Relaxed structures: P41212 TeO2(110) on P-3m1 SrMg2As2(0001)

2 cells of TeO2(110) on 6 of SrMg2As2(0001), with [001] along [1-100]; the film is strained by +0.3% and −2.2% in the plane and −0.5% along its normal. The learned potential PET-MAD placed the film on the substrate, for up to three pairs of terminations. DFT then relaxed up to 6 Å on each side of the interface, with the rest of the substrate held and the rest of the film rigid, and the same atoms of each slab alone.

The interface (36 As, 36 Mg, 96 O, 18 Sr and 48 Te atoms), relaxed in r2SCAN+rVV10:
234
Lattice="0 7.6245 0 -13.2059 0 0 0 0 57.6" pbc="T T F"
Mg -11.009 1.274 7.263
Mg -6.607 1.274 7.263
Mg -2.205 1.274 7.263
Mg -8.808 5.087 7.263
Mg -4.406 5.087 7.263
Mg -0.004 5.087 7.263
As -8.807 2.544 7.85
As -4.405 2.544 7.85
As -0.003 2.544 7.85
As -11.008 6.356 7.85
As -6.606 6.356 7.85
As -2.204 6.356 7.85
Sr -8.803 0.004 9.861
Sr -4.401 0.004 9.861
Sr 0.001 0.004 9.861
Sr -11.004 3.816 9.861
Sr -6.602 3.816 9.861
Sr -2.2 3.816 9.861
As -11.005 1.271 11.779
As -6.603 1.271 11.779
As -2.201 1.271 11.779
As -8.804 5.083 11.779
As -4.402 5.083 11.779
As 0 5.083 11.779
Mg -8.804 2.542 12.586
Mg -4.402 2.542 12.586
Mg 0 2.542 12.586
Mg -11.005 6.354 12.586
Mg -6.603 6.354 12.586
Mg -2.201 6.354 12.586
Mg -11.005 1.271 14.485
Mg -6.603 1.271 14.485
Mg -2.201 1.271 14.485
Mg -8.804 5.083 14.485
Mg -4.402 5.083 14.485
Mg 0 5.083 14.485
As -8.804 2.542 15.291
As -4.402 2.542 15.291
As 0 2.542 15.291
As -11.005 6.354 15.291
As -6.603 6.354 15.291
As -2.201 6.354 15.291
Sr -8.804 0 17.23
Sr -4.402 0 17.23
Sr 0 0 17.23
Sr -11.005 3.812 17.23
Sr -6.603 3.812 17.23
Sr -2.201 3.812 17.23
As -11.005 1.271 19.168
As -6.603 1.271 19.168
As -2.201 1.271 19.168
As -8.804 5.083 19.168
As -4.402 5.083 19.168
As 0 5.083 19.168
Mg -8.804 2.542 19.974
Mg -4.402 2.542 19.974
Mg 0 2.542 19.974
Mg -11.005 6.354 19.974
Mg -6.603 6.354 19.974
Mg -2.201 6.354 19.974
Mg -11.005 1.271 21.873
Mg -6.603 1.271 21.873
Mg -2.201 1.271 21.873
Mg -8.804 5.083 21.873
Mg -4.402 5.083 21.873
Mg 0 5.083 21.873
As -8.792 2.538 22.695
As -4.414 2.542 22.669
As -13.199 2.552 22.666
As -10.997 6.347 22.697
As -6.603 6.351 22.687
As -2.201 6.356 22.686
Sr -13.202 0.059 24.552
Sr -4.45 0.06 24.639
Sr -10.98 3.769 24.6
Sr -2.231 3.755 24.584
Sr -6.579 3.82 24.685
Sr -8.742 7.602 24.667
As -10.964 1.217 26.522
As -0.056 5.032 26.529
As -4.359 5.109 26.454
As -2.193 1.302 26.562
As -8.766 5.094 26.742
As -6.588 1.311 26.83
Mg -2.213 6.409 26.944
Mg -11.106 6.315 27.102
Mg -8.856 2.527 27.265
Mg -13.157 2.355 27.427
Mg -4.282 2.644 27.535
Mg -6.478 6.355 27.527
O -11.325 5.977 29.102
O -12.815 3.141 29.16
O -4.695 3.067 29.411
Te -13.081 4.917 29.475
O -5.798 6.055 29.451
Te -4.011 6.732 29.606
Te -9.566 6.683 29.672
Te -6.37 3.591 29.875
O -3.096 5.406 30.56
O -9.106 5.236 30.757
O -10.279 0.256 30.926
O -4.207 0.339 31.037
O -6.759 2.101 31.198
O -12.488 4.514 31.361
O -0.22 1.506 31.55
O -5.987 4.48 31.602
O -1.817 3.61 32.163
O -10.958 2.575 32.316
O -4.471 2.55 32.541
Te -13.023 2.997 32.523
O -8.41 3.518 32.581
Te -3.015 4.936 32.697
Te -9.847 1.144 32.793
Te -3.341 1.056 32.807
Te -9.6 4.943 32.83
Te -6.42 3.051 32.87
O -1.898 6.443 32.932
Te -6.399 6.894 32.932
Te -13.001 6.993 32.944
O -8.439 6.415 33.128
O -11.043 7.444 33.435
O -4.485 7.347 33.554
O -6.891 0.733 34.044
O -6.111 5.427 34.099
O -0.313 0.692 34.184
O -12.73 5.541 34.154
O -10.068 1.738 34.812
O -2.672 4.495 34.761
O -3.463 1.667 34.865
O -9.292 4.589 34.861
O -7.671 2.612 35.747
O -1.068 2.612 35.747
O -11.701 3.63 35.746
O -5.098 3.63 35.746
Te -9.686 3.127 36.016
Te -3.083 3.127 36.016
Te -13.056 1.223 36.164
Te -6.453 1.223 36.164
Te -12.913 5.025 36.163
Te -6.31 5.025 36.163
Te -9.684 6.938 36.318
Te -3.081 6.938 36.318
O -11.696 6.414 36.584
O -5.093 6.414 36.584
O -7.671 7.457 36.584
O -1.068 7.457 36.584
O -10.144 0.712 37.504
O -3.541 0.712 37.504
O -9.242 5.53 37.502
O -2.639 5.53 37.502
O -6.818 1.721 38.189
O -0.215 1.721 38.189
O -12.534 4.526 38.188
O -5.931 4.526 38.188
O -10.973 2.612 39.107
O -4.37 2.612 39.107
O -8.399 3.63 39.106
O -1.796 3.63 39.106
Te -12.987 3.127 39.376
Te -6.384 3.127 39.376
Te -9.755 1.223 39.525
Te -3.152 1.223 39.525
Te -9.611 5.025 39.523
Te -3.008 5.025 39.523
Te -12.986 6.938 39.678
Te -6.383 6.938 39.678
O -8.394 6.414 39.944
O -1.791 6.414 39.944
O -10.973 7.457 39.944
O -4.37 7.457 39.944
O -6.843 0.712 40.864
O -0.24 0.712 40.864
O -12.544 5.53 40.862
O -5.941 5.53 40.862
O -10.119 1.721 41.55
O -3.516 1.721 41.55
O -9.232 4.526 41.549
O -2.629 4.526 41.549
O -7.671 2.612 42.468
O -1.068 2.612 42.468
O -11.701 3.63 42.467
O -5.098 3.63 42.467
Te -9.686 3.127 42.736
Te -3.083 3.127 42.736
Te -13.056 1.223 42.885
Te -6.453 1.223 42.885
Te -12.913 5.025 42.883
Te -6.31 5.025 42.883
Te -9.684 6.938 43.039
Te -3.081 6.938 43.039
O -11.696 6.414 43.305
O -5.093 6.414 43.305
O -7.671 7.457 43.304
O -1.068 7.457 43.304
O -9.286 5.483 44.197
O -2.683 5.483 44.197
O -10.121 0.696 44.27
O -3.518 0.696 44.27
O -6.725 1.767 44.902
O -0.122 1.767 44.902
O -12.538 4.575 44.899
O -5.935 4.575 44.899
O -10.881 2.686 45.817
O -4.278 2.686 45.817
O -8.327 3.649 45.885
O -1.724 3.649 45.885
Te -12.902 3.17 46.128
Te -6.299 3.17 46.128
Te -9.72 1.233 46.257
Te -3.116 1.233 46.257
Te -9.508 5.078 46.286
Te -2.905 5.078 46.286
Te -12.86 6.805 46.386
Te -6.257 6.805 46.386
O -8.322 6.518 46.512
O -1.719 6.518 46.512
O -10.905 7.519 46.832
O -4.302 7.519 46.832
O -12.51 5.42 47.528
O -5.907 5.42 47.528
O -6.817 0.63 47.646
O -0.214 0.63 47.646
O -9.97 1.928 48.324
O -3.367 1.928 48.324
O -9.127 4.682 48.363
O -2.524 4.682 48.363
O -7.249 2.737 49.249
O -0.646 2.737 49.249
Te -9.149 3.167 49.439
Te -2.546 3.167 49.439
Te -13.178 0.886 49.542
Te -6.575 0.886 49.542
O -8.071 0.215 50.286
O -1.468 0.215 50.286

The strained slab of P41212 TeO2(110) alone (96 O and 48 Te atoms), relaxed in r2SCAN+rVV10:
144
Lattice="0 7.6245 0 -13.2059 0 0 0 0 34.56" pbc="T T F"
O -11.414 4.24 6.424
O -4.381 3.736 6.942
Te -12.821 4.892 7.314
O -5.341 6.363 7.447
Te -10.137 6.973 7.397
Te -3.559 6.97 7.419
Te -5.983 4.321 7.464
O -12.043 6.662 7.688
O -10.002 0.867 8.44
O -3.733 0.819 8.549
O -9.373 5.71 8.507
O -6.521 2.538 8.582
O -2.625 5.818 8.555
O -12.462 4.441 9.141
O -0.176 1.623 9.282
O -5.799 4.811 9.413
O -1.753 3.728 10.017
O -8.364 3.79 10.041
O -10.939 2.72 10.245
O -4.38 2.74 10.311
Te -6.389 3.208 10.337
Te -13.022 3.006 10.404
Te -9.779 1.292 10.541
Te -3.238 1.262 10.532
Te -9.603 5.087 10.576
Te -2.934 5.079 10.559
Te -13.012 6.999 10.706
Te -6.391 6.973 10.711
O -10.949 7.482 10.875
O -8.407 6.5 10.988
O -4.381 7.442 11.007
O -1.793 6.521 11.057
O -6.772 0.775 11.891
O -0.13 0.789 11.917
O -6.005 5.536 11.883
O -12.557 5.601 11.913
O -10.033 1.703 12.599
O -3.433 1.698 12.616
O -9.226 4.54 12.569
O -2.615 4.532 12.568
O -7.634 2.63 13.512
O -1.031 2.63 13.512
O -11.663 3.648 13.511
O -5.061 3.648 13.511
Te -9.649 3.145 13.781
Te -3.046 3.145 13.781
Te -13.019 1.241 13.929
Te -6.416 1.241 13.929
Te -12.876 5.043 13.928
Te -6.273 5.043 13.928
Te -9.647 6.956 14.083
Te -3.044 6.956 14.083
O -11.658 6.432 14.349
O -5.055 6.432 14.349
O -7.634 7.475 14.349
O -1.031 7.475 14.349
O -10.107 0.73 15.269
O -3.504 0.73 15.269
O -9.205 5.548 15.267
O -2.602 5.548 15.267
O -6.78 1.739 15.954
O -0.177 1.739 15.954
O -12.497 4.544 15.953
O -5.894 4.544 15.953
O -10.935 2.63 16.872
O -4.333 2.63 16.872
O -8.362 3.648 16.871
O -1.759 3.648 16.871
Te -12.95 3.145 17.141
Te -6.347 3.145 17.141
Te -9.718 1.241 17.289
Te -3.115 1.241 17.289
Te -9.574 5.043 17.288
Te -2.971 5.043 17.288
Te -12.948 6.956 17.443
Te -6.345 6.956 17.443
O -8.357 6.432 17.709
O -1.754 6.432 17.709
O -10.935 7.475 17.709
O -4.332 7.475 17.709
O -6.805 0.73 18.629
O -0.202 0.73 18.629
O -12.507 5.548 18.627
O -5.904 5.548 18.627
O -10.082 1.739 19.314
O -3.479 1.739 19.314
O -9.195 4.544 19.314
O -2.592 4.544 19.314
O -7.634 2.63 20.232
O -1.031 2.63 20.232
O -11.663 3.648 20.232
O -5.061 3.648 20.232
Te -9.649 3.145 20.501
Te -3.046 3.145 20.501
Te -13.019 1.241 20.65
Te -6.416 1.241 20.65
Te -12.876 5.043 20.648
Te -6.273 5.043 20.648
Te -9.647 6.956 20.804
Te -3.044 6.956 20.804
O -11.658 6.432 21.07
O -5.055 6.432 21.07
O -7.634 7.475 21.07
O -1.031 7.475 21.07
O -10.084 0.714 22.035
O -3.481 0.714 22.035
O -9.249 5.501 21.962
O -2.646 5.501 21.962
O -6.688 1.785 22.667
O -0.085 1.785 22.667
O -12.501 4.593 22.664
O -5.898 4.593 22.664
O -10.844 2.704 23.582
O -4.241 2.704 23.582
O -8.29 3.667 23.649
O -1.687 3.667 23.649
Te -12.865 3.188 23.893
Te -6.262 3.188 23.893
Te -9.682 1.252 24.022
Te -3.079 1.252 24.022
Te -9.471 5.096 24.052
Te -2.868 5.096 24.052
Te -12.823 6.823 24.151
Te -6.22 6.823 24.151
O -8.285 6.536 24.277
O -1.682 6.536 24.277
O -10.868 7.537 24.597
O -4.265 7.537 24.597
O -12.473 5.438 25.293
O -5.87 5.438 25.293
O -6.78 0.648 25.41
O -0.177 0.648 25.41
O -9.932 1.946 26.089
O -3.329 1.946 26.089
O -9.09 4.7 26.128
O -2.487 4.7 26.128
O -7.212 2.755 27.014
O -0.609 2.755 27.014
Te -9.112 3.186 27.204
Te -2.509 3.186 27.204
Te -13.141 0.904 27.307
Te -6.538 0.904 27.307
O -8.034 0.234 28.051
O -1.431 0.234 28.051

The strained slab of P41212 TeO2(110) alone (96 O and 48 Te atoms), relaxed in r2SCAN+rVV10:
144
Lattice="0 7.6245 0 -13.2059 0 0 0 0 34.56" pbc="T T F"
O -7.742 2.042 6.848
O -1.139 2.04 6.848
Te -12.367 1.349 7.366
Te -5.765 1.35 7.365
Te -9.277 2.932 7.372
Te -2.674 2.931 7.372
O -10.256 1.347 7.612
O -3.653 1.347 7.612
O -12.278 2.848 8.473
O -5.675 2.849 8.473
O -12.793 7.59 8.506
O -6.192 7.591 8.506
O -8.813 3.318 9.171
O -2.21 3.318 9.171
O -9.625 6.218 9.205
O -3.023 6.218 9.204
O -7.115 5.34 9.928
O -0.511 5.339 9.927
O -11.154 4.359 10.337
O -4.551 4.36 10.337
Te -9.147 4.934 10.386
Te -2.544 4.934 10.385
Te -12.539 6.69 10.492
Te -5.937 6.691 10.492
Te -12.353 2.939 10.597
Te -5.75 2.94 10.596
Te -9.137 0.875 10.682
Te -2.534 0.875 10.681
O -11.204 1.45 10.743
O -4.601 1.451 10.743
O -7.166 0.398 11.063
O -0.563 0.397 11.062
O -8.826 2.288 11.902
O -2.224 2.288 11.902
O -9.62 7.101 11.879
O -3.017 7.101 11.879
O -12.845 6.037 12.501
O -6.242 6.037 12.501
O -12.015 3.215 12.651
O -5.412 3.216 12.651
O -7.853 4.188 13.5
O -1.25 4.188 13.5
O -10.427 5.206 13.501
O -3.824 5.206 13.501
Te -12.441 4.691 13.77
Te -5.838 4.691 13.77
Te -9.065 2.793 13.916
Te -2.462 2.793 13.916
Te -9.209 6.595 13.918
Te -2.606 6.595 13.918
Te -12.44 0.88 14.072
Te -5.837 0.88 14.072
O -10.427 0.361 14.338
O -3.824 0.361 14.338
O -7.848 1.404 14.338
O -1.245 1.404 14.338
O -11.998 2.288 15.256
O -5.395 2.288 15.256
O -12.9 7.106 15.258
O -6.297 7.106 15.258
O -8.686 3.292 15.942
O -2.083 3.292 15.942
O -9.573 6.097 15.943
O -2.97 6.097 15.943
O -11.155 4.188 16.86
O -4.552 4.188 16.86
O -7.125 5.206 16.861
O -0.522 5.206 16.861
Te -9.14 4.691 17.13
Te -2.537 4.691 17.13
Te -12.367 2.793 17.277
Te -5.764 2.793 17.277
Te -12.51 6.595 17.278
Te -5.907 6.595 17.278
Te -9.138 0.88 17.432
Te -2.535 0.88 17.432
O -7.125 0.361 17.698
O -0.522 0.361 17.698
O -11.149 1.404 17.698
O -4.547 1.404 17.698
O -8.696 2.288 18.616
O -2.093 2.288 18.616
O -9.598 7.106 18.618
O -2.995 7.106 18.618
O -11.988 3.292 19.303
O -5.385 3.292 19.303
O -12.875 6.097 19.303
O -6.272 6.097 19.303
O -7.853 4.188 20.221
O -1.25 4.188 20.221
O -10.427 5.206 20.221
O -3.824 5.206 20.221
Te -12.441 4.691 20.49
Te -5.838 4.691 20.49
Te -9.065 2.793 20.637
Te -2.462 2.793 20.637
Te -9.209 6.595 20.639
Te -2.606 6.595 20.639
Te -12.44 0.88 20.793
Te -5.837 0.88 20.793
O -10.427 0.361 21.058
O -3.824 0.361 21.058
O -7.848 1.404 21.058
O -1.245 1.404 21.058
O -12.879 7.027 21.914
O -6.276 7.027 21.914
O -12.019 2.223 22.061
O -5.416 2.223 22.061
O -8.629 3.291 22.668
O -2.026 3.291 22.668
O -9.432 6.097 22.655
O -2.829 6.097 22.655
O -11.091 4.206 23.459
O -4.488 4.206 23.459
O -7.055 5.262 23.831
O -0.453 5.262 23.831
Te -9.127 4.677 23.889
Te -2.523 4.677 23.889
Te -12.506 6.758 23.977
Te -5.903 6.758 23.977
Te -12.33 2.887 24.075
Te -5.727 2.887 24.075
Te -9.117 1.121 24.156
Te -2.514 1.121 24.156
O -7.104 0.558 24.251
O -0.501 0.558 24.251
O -11.139 1.527 24.627
O -4.537 1.527 24.627
O -8.633 2.448 25.308
O -2.03 2.448 25.308
O -9.477 7.142 25.394
O -2.874 7.142 25.394
O -12.008 3.802 26.037
O -5.405 3.802 26.037
O -12.558 6.679 26.105
O -5.955 6.679 26.105
O -8.002 5.147 26.916
O -1.399 5.147 26.916
Te -12.484 5.162 27.205
Te -5.881 5.162 27.205
Te -8.981 6.742 27.193
Te -2.378 6.742 27.193
O -10.512 5.831 27.748
O -3.909 5.831 27.748
